Relaxed point defects in Tm2TiO5 (Pnma)

Each is one defect in a periodic cell, named by the atoms that it adds and removes. Nearby atoms may have rearranged, and its site needn't be the most stable one. Unless it was free, the lattice is the bulk crystal's, which may come from another functional.

One interstitial H atom (HO60Ti12Tm24, charge +1), loosely relaxed in r2SCAN:
97
Lattice="10.1788 0 0 0 10.8595 0 0 0 11.119" pbc="T T T"
O 2.334 0.905 0.49
O 2.266 4.545 0.495
O 2.266 8.124 0.495
Tm 3.631 2.825 0.572
Tm 3.716 6.334 0.629
Tm 3.631 9.844 0.572
O 5.023 4.529 1.162
O 5.023 8.14 1.162
O 7.61 0.905 1.256
Ti 8.432 2.7 1.293
O 7.766 4.51 1.268
Ti 8.445 6.334 1.299
O 7.766 8.159 1.268
Ti 8.432 9.969 1.293
O 4.859 0.905 1.456
O 10.172 2.686 1.684
O 10.178 6.334 1.705
O 10.172 9.983 1.684
H 4.095 0.905 2.07
Tm 1.212 0.905 2.495
O 2.549 2.709 2.532
Tm 1.21 4.525 2.5
O 2.52 6.335 2.546
Tm 1.21 8.144 2.5
O 2.549 9.96 2.532
O 7.654 2.713 3.025
O 7.618 6.334 3.002
O 7.654 9.956 3.025
Tm 6.316 4.522 3.066
Tm 6.316 8.147 3.066
Tm 6.403 0.905 3.188
O 5.101 6.334 3.846
O 5.116 2.714 3.894
O 5.116 9.954 3.894
Ti 3.365 6.334 4.246
O 2.715 0.905 4.265
Ti 3.374 2.726 4.264
O 2.682 4.523 4.276
O 2.682 8.147 4.276
Ti 3.374 9.943 4.264
O 10.155 0.905 4.382
O 10.135 4.526 4.381
O 10.135 8.143 4.381
Tm 8.837 2.73 4.942
Tm 8.802 6.334 4.927
Tm 8.837 9.939 4.942
O 7.395 4.521 5.046
O 7.395 8.149 5.046
O 7.445 0.905 5.073
O 2.812 2.711 6.07
O 2.811 6.334 6.059
O 2.812 9.958 6.07
Tm 1.398 0.905 6.18
Tm 1.39 4.535 6.181
Tm 1.39 8.134 6.181
O 0.078 2.719 6.728
O 0.054 6.335 6.719
O 0.078 9.95 6.728
O 7.518 2.711 6.836
O 7.488 6.334 6.827
O 7.518 9.958 6.836
Ti 6.841 0.905 6.869
Ti 6.822 4.519 6.857
Ti 6.822 8.149 6.857
O 5.109 0.905 7.282
O 5.089 4.509 7.271
O 5.089 8.16 7.271
Tm 3.89 6.334 8.045
O 2.572 0.905 8.11
Tm 3.87 2.713 8.052
O 2.566 4.532 8.094
O 2.566 8.137 8.094
Tm 3.87 9.956 8.052
O 7.674 0.905 8.572
Tm 8.99 2.729 8.607
O 7.644 4.52 8.566
Tm 8.944 6.335 8.601
O 7.644 8.149 8.567
Tm 8.99 9.94 8.607
O 0 0.905 9.413
O 10.164 4.545 9.385
O 10.164 8.125 9.385
Ti 1.734 0.905 9.809
O 2.38 2.736 9.823
Ti 1.716 4.549 9.781
O 2.427 6.334 9.831
Ti 1.716 8.12 9.781
O 2.381 9.933 9.823
O 5.149 6.335 9.945
O 5.133 2.67 9.994
O 5.133 9.999 9.994
Tm 6.52 0.905 10.384
Tm 6.478 4.528 10.488
Tm 6.478 8.141 10.488
O 7.903 2.708 10.59
O 7.88 6.335 10.607
O 7.903 9.961 10.59

One interstitial H atom (HO60Ti12Tm24, charge -1), relaxed in r2SCAN:
97
Lattice="10.1788 0 0 0 10.8595 0 0 0 11.119" pbc="T T T"
O 2.283 0.892 0.51
O 2.242 4.527 0.504
O 2.282 8.16 0.51
Tm 3.693 2.73 0.614
Tm 3.694 6.323 0.615
Tm 3.788 9.955 0.662
H 6.348 9.957 1.137
O 4.977 1.059 1.178
O 5.008 4.526 1.161
O 4.979 7.994 1.178
O 7.823 0.943 1.276
Ti 8.453 2.741 1.299
O 7.728 4.527 1.265
Ti 8.453 6.313 1.299
O 7.82 8.108 1.275
Ti 8.37 9.957 1.291
O 0.009 2.735 1.706
O 0.009 6.318 1.705
O 10.142 9.955 1.748
Tm 1.196 0.891 2.484
O 2.521 2.716 2.549
Tm 1.222 4.526 2.512
O 2.522 6.337 2.549
Tm 1.196 8.161 2.485
O 2.538 9.956 2.536
Tm 6.331 0.861 3
O 7.615 2.723 3.006
O 7.615 6.328 3.006
Tm 6.333 8.192 3.001
Tm 6.29 4.527 3.054
O 7.703 9.956 3.095
O 5.09 9.956 3.807
O 5.097 2.706 3.865
O 5.097 6.346 3.865
Ti 3.362 2.708 4.247
Ti 3.362 6.345 4.247
Ti 3.359 9.957 4.247
O 2.671 0.899 4.279
O 2.691 4.527 4.287
O 2.672 8.155 4.278
O 10.13 0.921 4.399
O 10.123 4.526 4.391
O 10.13 8.131 4.4
Tm 8.791 2.711 4.926
Tm 8.79 6.342 4.925
Tm 8.814 9.956 4.938
O 7.374 0.916 5.046
O 7.375 4.526 5.043
O 7.374 8.137 5.047
O 2.793 2.713 6.065
O 2.793 6.34 6.065
O 2.809 9.956 6.062
Tm 1.383 0.912 6.187
Tm 1.382 4.527 6.183
Tm 1.384 8.14 6.187
O 0.051 2.722 6.732
O 0.051 6.332 6.732
O 0.086 9.955 6.73
O 7.498 2.72 6.831
O 7.498 6.333 6.831
O 7.504 9.956 6.825
Ti 6.817 0.907 6.855
Ti 6.815 4.527 6.854
Ti 6.817 8.146 6.855
O 5.077 0.905 7.234
O 5.078 4.526 7.245
O 5.077 8.148 7.234
O 2.569 0.901 8.107
Tm 3.869 2.714 8.058
O 2.561 4.527 8.105
Tm 3.869 6.339 8.057
O 2.57 8.152 8.108
Tm 3.873 9.956 8.052
O 7.633 0.905 8.571
Tm 8.944 2.71 8.62
O 7.639 4.526 8.565
Tm 8.943 6.344 8.62
O 7.633 8.148 8.571
Tm 8.969 9.955 8.596
O 0.006 0.91 9.39
O 10.159 4.527 9.41
O 0.007 8.143 9.39
Ti 1.737 0.896 9.818
O 2.395 2.714 9.835
Ti 1.714 4.527 9.809
O 2.395 6.339 9.835
Ti 1.737 8.158 9.818
O 5.14 2.724 9.924
O 5.14 6.329 9.924
O 2.445 9.957 9.852
O 5.153 9.956 9.924
Tm 6.451 4.527 10.478
O 8.009 9.956 10.55
Tm 6.484 0.851 10.555
O 7.885 2.717 10.604
O 7.886 6.335 10.604
Tm 6.485 8.202 10.554

One interstitial H atom (HO60Ti12Tm24, atomic moments summing to 0.7 μB), loosely relaxed in r2SCAN:
97
Lattice="10.1788 0 0 0 10.8595 0 0 0 11.119" pbc="T T T"
O 2.293 0.906 0.506
O 2.284 4.526 0.506
O 2.293 8.147 0.506
Tm 3.701 2.731 0.619
Tm 3.701 6.321 0.619
Tm 3.696 9.956 0.622
O 5.015 0.955 1.175
O 5.03 4.526 1.166
O 5.015 8.097 1.175
H 6.053 9.958 1.195
O 7.781 0.913 1.27
Ti 8.452 2.722 1.295
O 7.76 4.527 1.264
Ti 8.452 6.332 1.295
O 7.78 8.14 1.269
Ti 8.442 9.956 1.296
O 0.009 2.721 1.7
O 0.009 6.331 1.699
O 0.002 9.956 1.7
Tm 1.219 0.906 2.495
O 2.531 2.717 2.547
Tm 1.222 4.526 2.503
O 2.531 6.336 2.547
Tm 1.219 8.146 2.495
O 2.534 9.956 2.546
O 7.625 2.719 3.004
O 7.625 6.334 3.004
O 7.663 9.956 3.037
Tm 6.329 0.898 3.059
Tm 6.31 4.526 3.055
Tm 6.328 8.155 3.059
O 5.101 2.711 3.854
O 5.101 6.341 3.854
O 5.104 9.956 3.858
O 2.682 0.905 4.283
Ti 3.366 2.715 4.253
O 2.687 4.527 4.285
Ti 3.366 6.339 4.253
O 2.682 8.148 4.283
Ti 3.366 9.956 4.256
O 10.132 0.911 4.388
O 10.13 4.527 4.384
O 10.132 8.141 4.388
Tm 8.801 2.719 4.927
Tm 8.801 6.334 4.926
Tm 8.814 9.956 4.935
O 7.388 0.91 5.045
O 7.383 4.527 5.041
O 7.388 8.144 5.045
O 2.799 2.716 6.067
O 2.799 6.337 6.067
O 2.804 9.956 6.068
Tm 1.386 0.907 6.185
Tm 1.381 4.527 6.184
Tm 1.386 8.146 6.185
O 0.057 2.715 6.726
O 0.057 6.338 6.726
O 0.066 9.956 6.73
O 7.501 2.717 6.826
O 7.501 6.337 6.826
O 7.506 9.956 6.826
Ti 6.82 0.907 6.855
Ti 6.82 4.527 6.853
Ti 6.82 8.146 6.855
O 5.084 0.906 7.252
O 5.084 4.526 7.255
O 5.084 8.147 7.252
O 2.564 0.907 8.107
Tm 3.875 2.716 8.055
O 2.562 4.526 8.105
Tm 3.875 6.336 8.055
O 2.564 8.145 8.107
Tm 3.872 9.956 8.054
O 7.646 0.906 8.565
Tm 8.955 2.717 8.611
O 7.646 4.526 8.563
Tm 8.955 6.336 8.611
O 7.646 8.147 8.565
Tm 8.965 9.956 8.609
O 10.176 0.911 9.402
O 10.169 4.526 9.407
O 10.175 8.142 9.402
Ti 1.73 0.907 9.812
O 2.407 2.718 9.84
Ti 1.724 4.527 9.807
O 2.407 6.335 9.84
Ti 1.73 8.146 9.811
O 2.411 9.956 9.841
O 5.143 2.714 9.94
O 5.143 6.338 9.94
O 5.144 9.956 9.939
Tm 6.479 0.902 10.489
Tm 6.465 4.526 10.481
Tm 6.478 8.15 10.49
O 7.888 2.718 10.601
O 7.888 6.335 10.601
O 7.919 9.956 10.587

One interstitial H atom (HO60Ti12Tm24, charge +1), relaxed in HSE06:
97
Lattice="10.1788 0 0 0 10.8595 0 0 0 11.119" pbc="T T T"
O 2.332 0.904 0.477
O 2.27 4.544 0.483
O 2.269 8.126 0.483
Tm 3.634 2.823 0.565
Tm 3.717 6.334 0.619
Tm 3.633 9.845 0.564
O 5.025 4.531 1.159
O 5.025 8.139 1.159
O 7.616 0.905 1.266
Ti 8.422 2.705 1.303
O 7.761 4.513 1.279
Ti 8.437 6.334 1.31
O 7.762 8.157 1.279
Ti 8.422 9.964 1.303
O 4.858 0.901 1.452
O 10.149 2.689 1.685
O 10.158 6.333 1.704
O 10.149 9.983 1.685
H 4.104 0.9 2.066
Tm 1.208 0.905 2.487
O 2.538 2.711 2.528
Tm 1.208 4.527 2.494
O 2.513 6.334 2.542
Tm 1.208 8.143 2.494
O 2.537 9.96 2.528
O 7.642 2.714 3.028
O 7.607 6.334 3.005
O 7.641 9.955 3.027
Tm 6.311 4.523 3.074
Tm 6.312 8.146 3.074
Tm 6.402 0.905 3.195
O 5.08 6.333 3.847
O 5.093 2.713 3.885
O 5.094 9.957 3.885
Ti 3.356 6.334 4.238
O 2.713 0.905 4.252
Ti 3.365 2.724 4.252
O 2.681 4.522 4.265
O 2.682 8.147 4.265
Ti 3.365 9.945 4.253
O 10.156 0.904 4.383
O 10.137 4.528 4.382
O 10.137 8.143 4.381
Tm 8.837 2.732 4.949
Tm 8.802 6.334 4.936
Tm 8.838 9.938 4.949
O 7.441 0.904 5.087
O 7.393 4.523 5.06
O 7.393 8.147 5.059
O 2.809 6.333 6.047
O 2.812 2.71 6.056
O 2.812 9.959 6.056
Tm 1.396 0.905 6.171
Tm 1.388 4.534 6.173
Tm 1.389 8.135 6.172
O 0.074 2.719 6.728
O 0.053 6.333 6.718
O 0.075 9.951 6.728
O 7.522 2.712 6.849
O 7.492 6.334 6.84
O 7.522 9.957 6.848
Ti 6.852 0.905 6.882
Ti 6.832 4.521 6.869
Ti 6.832 8.149 6.868
O 5.132 0.904 7.288
O 5.11 4.513 7.269
O 5.11 8.157 7.269
Tm 3.872 2.715 8.042
Tm 3.89 6.334 8.04
Tm 3.873 9.954 8.042
O 2.583 0.904 8.106
O 2.574 4.532 8.091
O 2.573 8.137 8.091
O 7.684 0.904 8.58
Tm 8.993 2.73 8.617
O 7.656 4.521 8.571
Tm 8.95 6.335 8.609
O 7.656 8.148 8.571
Tm 8.993 9.94 8.617
O 0.023 0.903 9.415
O 0.006 4.546 9.389
O 0.006 8.126 9.389
Ti 1.744 0.904 9.799
O 2.384 2.735 9.813
Ti 1.725 4.548 9.773
O 2.426 6.334 9.82
Ti 1.725 8.121 9.773
O 2.385 9.933 9.813
O 5.147 6.334 9.945
O 5.132 2.671 9.991
O 5.132 10.002 9.991
Tm 6.523 0.905 10.394
Tm 6.476 4.53 10.494
Tm 6.476 8.14 10.494
O 7.901 2.709 10.604
O 7.88 6.334 10.621
O 7.901 9.962 10.604

One interstitial H atom (HO60Ti12Tm24, atomic moments summing to 0.9 μB), loosely relaxed in HSE06:
97
Lattice="10.1788 0 0 0 10.8595 0 0 0 11.119" pbc="T T T"
O 2.337 0.893 0.469
O 2.271 4.557 0.477
O 2.266 8.127 0.481
Tm 3.62 2.827 0.577
Tm 3.719 6.337 0.618
Tm 3.634 9.847 0.564
O 5.026 4.541 1.148
O 5.028 8.141 1.156
O 7.627 0.906 1.26
Ti 8.44 2.707 1.296
O 7.765 4.512 1.271
Ti 8.439 6.332 1.311
O 7.762 8.156 1.275
Ti 8.426 9.964 1.305
O 4.872 0.887 1.429
O 10.165 2.688 1.652
O 10.158 6.336 1.694
O 10.151 9.981 1.674
H 4.137 0.92 2.068
Tm 1.238 0.918 2.504
O 2.522 2.709 2.483
Tm 1.238 4.514 2.512
O 2.52 6.35 2.523
Tm 1.212 8.143 2.498
O 2.543 9.944 2.51
O 7.708 2.713 3.024
O 7.618 6.338 3.007
O 7.653 9.95 3.029
Tm 6.316 4.506 3.068
Tm 6.31 8.146 3.072
Tm 6.414 0.924 3.19
O 5.217 2.708 3.814
O 5.081 6.324 3.837
O 5.096 9.965 3.878
Ti 3.348 6.324 4.239
O 2.679 0.851 4.265
Ti 3.452 2.723 4.258
O 2.65 4.576 4.276
O 2.658 8.148 4.268
Ti 3.358 9.954 4.254
O 10.142 0.907 4.384
O 10.125 4.524 4.384
O 10.126 8.144 4.379
Tm 8.809 6.332 4.94
Tm 8.844 2.731 4.96
Tm 8.843 9.941 4.954
O 7.444 0.901 5.091
O 7.396 4.527 5.063
O 7.386 8.148 5.06
O 2.744 2.712 6.128
O 2.814 6.352 6.067
O 2.816 9.941 6.075
Tm 1.417 0.919 6.158
Tm 1.41 4.517 6.161
Tm 1.389 8.136 6.17
O 0.044 2.718 6.742
O 0.044 6.345 6.725
O 0.064 9.941 6.735
O 7.481 6.335 6.84
O 7.51 9.957 6.849
Ti 6.841 0.905 6.879
O 7.495 2.712 6.851
Ti 6.823 4.521 6.865
Ti 6.83 8.149 6.867
O 5.12 0.9 7.275
O 5.101 4.516 7.263
O 5.108 8.158 7.27
Tm 3.841 2.716 8.025
Tm 3.883 6.339 8.042
Tm 3.865 9.95 8.045
O 2.579 0.889 8.121
O 2.57 4.549 8.106
O 2.569 8.138 8.098
O 7.673 0.903 8.578
Tm 8.983 2.729 8.612
O 7.65 4.523 8.567
Tm 8.947 6.335 8.602
O 7.653 8.149 8.57
Tm 8.987 9.942 8.611
O 0.01 0.9 9.423
O 10.173 4.549 9.397
O 10.175 8.127 9.397
Ti 1.737 0.902 9.803
O 2.361 2.736 9.814
Ti 1.717 4.552 9.777
O 2.421 6.34 9.824
Ti 1.718 8.122 9.777
O 2.377 9.928 9.817
O 5.15 6.34 9.938
O 5.134 2.668 9.995
O 5.135 10 9.987
Tm 6.515 0.91 10.401
Tm 6.469 4.527 10.496
Tm 6.479 8.14 10.498
O 7.896 2.71 10.596
O 7.88 6.335 10.617
O 7.899 9.961 10.602

One interstitial H atom (HO60Ti12Tm24, charge -1), relaxed in HSE06:
97
Lattice="10.1788 0 0 0 10.8595 0 0 0 11.119" pbc="T T T"
O 2.283 0.894 0.496
O 2.244 4.527 0.489
O 2.283 8.157 0.496
Tm 3.697 2.733 0.606
Tm 3.697 6.32 0.606
Tm 3.781 9.957 0.657
H 6.345 9.96 1.146
O 4.98 1.06 1.175
O 5.013 4.527 1.162
O 4.98 7.995 1.175
O 7.82 0.944 1.287
Ti 8.443 2.739 1.308
O 7.728 4.528 1.276
Ti 8.443 6.316 1.309
O 7.819 8.111 1.287
Ti 8.363 9.958 1.298
O 10.167 2.734 1.704
O 10.167 6.317 1.704
O 10.126 9.957 1.744
Tm 1.194 0.891 2.476
O 2.512 2.715 2.544
Tm 1.219 4.526 2.501
O 2.511 6.337 2.545
Tm 1.194 8.162 2.476
O 2.525 9.957 2.536
Tm 6.326 0.858 3.006
O 7.604 2.722 3.009
O 7.604 6.331 3.01
Tm 6.326 8.196 3.006
Tm 6.289 4.527 3.062
O 7.696 9.957 3.098
O 5.07 9.958 3.811
O 5.074 2.709 3.864
O 5.074 6.342 3.864
Ti 3.352 2.708 4.237
Ti 3.352 6.343 4.237
Ti 3.35 9.956 4.239
O 2.669 0.898 4.269
O 2.687 4.526 4.275
O 2.67 8.154 4.269
O 10.132 0.919 4.401
O 10.125 4.527 4.391
O 10.132 8.133 4.4
Tm 8.79 2.711 4.932
Tm 8.791 6.342 4.932
Tm 8.813 9.957 4.945
O 7.375 0.915 5.061
O 7.376 4.527 5.056
O 7.375 8.138 5.06
O 2.793 2.713 6.052
O 2.793 6.338 6.052
O 2.81 9.956 6.052
Tm 1.383 0.911 6.179
Tm 1.379 4.526 6.175
Tm 1.384 8.141 6.179
O 0.048 2.719 6.731
O 0.049 6.332 6.731
O 0.084 9.957 6.731
O 7.501 2.719 6.842
O 7.502 6.333 6.842
O 7.508 9.956 6.836
Ti 6.825 0.906 6.865
Ti 6.825 4.527 6.864
Ti 6.826 8.146 6.865
O 5.098 0.903 7.237
O 5.1 4.528 7.244
O 5.098 8.148 7.237
Tm 3.878 9.956 8.047
O 2.581 0.901 8.104
Tm 3.875 2.714 8.051
O 2.571 4.527 8.101
Tm 3.875 6.338 8.052
O 2.58 8.15 8.103
O 7.645 0.905 8.573
Tm 8.946 2.709 8.628
O 7.651 4.526 8.568
Tm 8.946 6.343 8.629
O 7.645 8.147 8.573
Tm 8.97 9.956 8.609
O 0.028 0.908 9.392
O 0.001 4.527 9.41
O 0.028 8.143 9.392
Ti 1.746 0.896 9.807
O 2.397 2.715 9.822
Ti 1.723 4.527 9.8
O 2.398 6.337 9.822
Ti 1.746 8.155 9.807
O 2.445 9.956 9.839
O 5.137 2.726 9.922
O 5.138 6.325 9.923
O 5.147 9.958 9.933
Tm 6.449 4.527 10.484
Tm 6.484 0.852 10.561
O 7.886 2.718 10.617
O 7.886 6.334 10.617
Tm 6.483 8.202 10.561
O 8.004 9.957 10.562

One interstitial B atom (BO60Ti12Tm24, charge +3), loosely relaxed in r2SCAN:
97
Lattice="10.1788 0 0 0 10.8595 0 0 0 11.119" pbc="T T T"
B 1.258 9.955 0.355
O 2.088 0.343 0.462
O 2.089 8.709 0.463
O 2.364 4.525 0.55
Tm 3.815 2.794 0.681
Tm 3.815 6.258 0.681
Tm 4.02 9.955 1.012
O 7.808 0.894 1.23
O 5.058 0.988 1.197
O 5.067 4.526 1.173
O 7.823 4.526 1.243
O 5.058 8.064 1.197
O 7.808 8.158 1.231
Ti 8.466 9.955 1.22
Ti 8.5 2.724 1.269
Ti 8.5 6.327 1.269
O 0.177 9.955 1.38
O 0.067 2.688 1.667
O 0.067 6.363 1.668
Tm 1.264 4.526 2.508
Tm 1.235 0.968 2.646
O 2.584 2.669 2.558
O 2.583 6.383 2.558
Tm 1.235 8.084 2.646
O 2.435 9.956 2.694
O 7.667 2.717 2.968
O 7.668 6.335 2.968
O 7.744 9.955 2.964
Tm 6.391 0.926 3.07
Tm 6.364 4.526 3.069
Tm 6.39 8.126 3.07
O 5.039 9.955 3.561
O 5.129 2.711 3.88
O 5.128 6.34 3.88
Ti 3.406 2.713 4.324
O 2.728 4.526 4.307
O 10.166 4.526 4.337
Ti 3.406 6.339 4.324
Ti 3.371 9.956 4.313
O 2.709 0.919 4.371
O 10.165 0.891 4.414
O 2.709 8.133 4.371
O 10.165 8.16 4.414
Tm 8.829 2.744 4.906
Tm 8.829 6.308 4.906
O 7.421 0.894 5.029
O 7.401 4.526 5.011
O 7.421 8.158 5.029
Tm 8.814 9.955 4.968
O 2.857 9.955 6.127
O 2.819 2.698 6.16
Tm 1.388 4.526 6.193
O 2.818 6.354 6.16
Tm 1.358 0.912 6.274
Tm 1.359 8.14 6.274
O 0.054 2.783 6.649
O 0.054 6.268 6.649
O 0.066 9.956 6.724
Ti 6.854 0.928 6.846
O 7.486 2.734 6.778
Ti 6.762 4.526 6.81
O 7.486 6.317 6.778
Ti 6.854 8.123 6.846
O 7.465 9.955 6.83
O 5.11 0.963 7.245
O 5.11 8.088 7.245
O 5.033 4.526 7.264
Tm 4.146 9.955 7.959
Tm 3.893 2.718 8.114
Tm 3.894 6.334 8.114
O 2.564 4.526 8.245
O 2.663 0.698 8.295
O 2.662 8.353 8.295
Tm 8.909 2.784 8.526
O 7.548 4.526 8.529
Tm 8.908 6.267 8.525
O 7.648 0.906 8.559
O 7.648 8.145 8.56
Tm 9.05 9.955 8.62
O 0.048 1.146 8.911
O 0.049 7.905 8.91
O 10.153 4.526 9.427
Ti 1.59 0.959 9.719
Ti 1.59 8.093 9.719
Ti 1.693 4.526 9.89
O 2.348 2.644 10.008
O 5.146 2.74 9.971
O 5.146 6.311 9.971
O 2.348 6.407 10.008
O 0.792 9.955 10.106
O 4.993 9.956 10.058
Tm 6.482 0.951 10.457
Tm 6.525 4.525 10.473
Tm 6.481 8.101 10.457
O 7.912 2.709 10.578
O 7.912 6.343 10.578
O 7.849 9.956 10.584

One interstitial B atom (BO60Ti12Tm24, charge +1), loosely relaxed in r2SCAN:
97
Lattice="10.1788 0 0 0 10.8595 0 0 0 11.119" pbc="T T T"
B 1.091 9.965 0.393
O 1.886 0.37 0.573
O 2.359 4.525 0.569
O 1.872 8.698 0.572
Tm 3.871 9.954 0.64
Tm 3.787 2.781 0.659
Tm 3.792 6.264 0.661
O 4.956 0.922 1.159
O 7.722 0.896 1.248
O 5.059 4.522 1.163
O 4.958 8.127 1.158
O 7.727 8.156 1.248
Ti 8.41 9.959 1.24
Ti 8.465 2.716 1.293
O 7.794 4.525 1.265
Ti 8.465 6.337 1.293
O 0.068 9.97 1.482
O 0.016 2.704 1.727
O 0.017 6.348 1.726
O 2.551 2.666 2.535
Tm 1.228 4.526 2.502
O 2.55 6.387 2.533
Tm 1.222 0.955 2.656
Tm 1.222 8.097 2.653
O 2.462 9.956 2.69
O 7.623 2.705 2.989
O 7.622 6.345 2.989
O 7.663 9.956 2.984
Tm 6.314 0.905 3.076
Tm 6.339 4.525 3.074
Tm 6.317 8.146 3.075
O 5.101 6.33 3.846
O 5.094 9.954 3.814
O 5.102 2.72 3.85
O 2.677 4.526 4.247
Ti 3.376 2.723 4.294
Ti 3.376 6.329 4.293
Ti 3.364 9.955 4.309
O 2.69 0.934 4.372
O 10.103 0.896 4.4
O 10.137 4.526 4.365
O 2.69 8.118 4.369
O 10.103 8.156 4.397
Tm 8.801 2.73 4.92
Tm 8.801 6.321 4.919
O 7.373 0.906 5.032
O 7.378 4.525 5.029
O 7.374 8.145 5.031
Tm 8.777 9.956 4.96
O 2.829 2.771 6.109
O 2.832 6.282 6.107
O 2.8 9.954 6.1
Tm 1.383 4.527 6.184
Tm 1.36 0.918 6.264
Tm 1.361 8.133 6.26
O 0.061 2.764 6.682
O 0.061 6.29 6.682
O 0.049 9.954 6.679
O 7.513 2.726 6.805
O 7.514 6.324 6.805
O 7.466 9.955 6.832
Ti 6.824 0.928 6.856
Ti 6.801 4.526 6.858
Ti 6.825 8.123 6.856
O 5.094 0.954 7.265
O 5.08 4.525 7.307
O 5.095 8.097 7.265
Tm 3.987 9.955 7.988
O 2.587 0.892 8.09
Tm 3.841 2.7 8.128
Tm 3.845 6.351 8.127
O 2.586 8.156 8.088
O 2.56 4.53 8.245
O 7.633 0.926 8.56
Tm 8.985 2.723 8.568
O 7.647 4.525 8.55
Tm 8.985 6.326 8.569
O 7.634 8.123 8.56
Tm 8.993 9.956 8.58
O 0.031 0.94 9.025
O 0.03 8.11 9.031
O 0.006 4.524 9.452
Ti 1.663 0.704 9.747
Ti 1.666 8.34 9.745
O 2.809 9.953 9.759
Ti 1.722 4.521 9.905
O 2.346 2.583 10.035
O 5.163 2.738 9.972
O 5.165 6.309 9.973
O 2.348 6.476 10.043
O 5.31 9.953 9.989
Tm 6.49 0.931 10.444
Tm 6.494 8.119 10.444
Tm 6.534 4.523 10.456
O 7.947 2.713 10.594
O 7.947 6.336 10.594
O 7.945 9.955 10.585

One interstitial B atom (BO60Ti12Tm24, charge +2, atomic moments summing to 0.8 μB), loosely relaxed in r2SCAN:
97
Lattice="10.1788 0 0 0 10.8595 0 0 0 11.119" pbc="T T T"
B 1.179 9.954 0.415
O 2.027 0.33 0.498
O 2.028 8.719 0.498
O 2.37 4.525 0.551
Tm 3.803 2.792 0.666
Tm 3.803 6.26 0.666
Tm 3.972 9.955 0.986
O 7.787 0.896 1.235
O 5.031 0.975 1.197
O 5.068 4.526 1.166
O 7.814 4.526 1.241
O 5.032 8.077 1.196
O 7.787 8.156 1.235
Ti 8.447 9.955 1.225
Ti 8.494 2.723 1.274
Ti 8.494 6.329 1.274
O 0.147 9.955 1.492
O 0.054 2.69 1.683
O 0.054 6.361 1.684
Tm 1.264 4.525 2.5
O 2.58 2.663 2.551
O 2.58 6.388 2.552
Tm 1.232 0.964 2.667
Tm 1.232 8.087 2.668
O 2.442 9.955 2.717
O 7.649 2.718 2.968
O 7.649 6.333 2.968
O 7.709 9.955 2.96
Tm 6.367 0.924 3.077
Tm 6.35 4.526 3.07
Tm 6.367 8.128 3.078
O 5.042 9.955 3.621
O 5.121 2.712 3.879
O 5.12 6.34 3.88
Ti 3.395 2.708 4.324
O 2.717 4.526 4.286
O 10.158 4.525 4.314
Ti 3.395 6.343 4.324
Ti 3.362 9.955 4.345
O 2.698 0.922 4.389
O 10.144 0.906 4.419
O 2.698 8.129 4.389
O 10.145 8.145 4.42
Tm 8.827 2.744 4.897
Tm 8.828 6.307 4.897
O 7.41 0.896 5.024
O 7.395 4.526 5.015
O 7.41 8.156 5.024
Tm 8.816 9.956 4.952
O 2.838 9.955 6.141
O 2.833 2.72 6.152
Tm 1.397 4.525 6.177
O 2.832 6.331 6.153
Tm 1.335 0.924 6.345
Tm 1.333 8.127 6.348
O 0.056 2.819 6.627
O 0.056 6.231 6.627
O 0.06 9.957 6.67
O 7.516 2.728 6.788
Ti 6.797 4.526 6.829
O 7.517 6.324 6.788
O 7.5 9.956 6.826
Ti 6.872 0.923 6.851
Ti 6.873 8.129 6.851
O 5.138 0.953 7.247
O 5.138 8.099 7.247
O 5.073 4.525 7.281
Tm 4.108 9.955 7.98
Tm 3.893 2.709 8.121
Tm 3.893 6.342 8.121
O 2.717 0.762 8.231
O 2.584 4.525 8.236
O 2.719 8.288 8.231
Tm 8.962 2.757 8.528
O 7.608 4.526 8.535
Tm 8.963 6.296 8.527
O 7.66 0.909 8.573
O 7.661 8.143 8.573
Tm 9.07 9.956 8.602
O 0.126 1.069 8.705
O 0.13 7.985 8.696
O 0 4.526 9.428
Ti 1.612 0.869 9.705
Ti 1.612 8.183 9.705
Ti 1.721 4.526 9.882
O 2.357 2.622 10.008
O 5.169 2.744 9.975
O 5.169 6.308 9.975
O 2.357 6.429 10.007
O 5.013 9.955 10.061
O 0.598 9.953 10.216
Tm 6.481 0.942 10.453
Tm 6.545 4.526 10.459
Tm 6.481 8.11 10.453
O 7.945 2.701 10.577
O 7.946 6.351 10.577
O 7.83 9.956 10.593
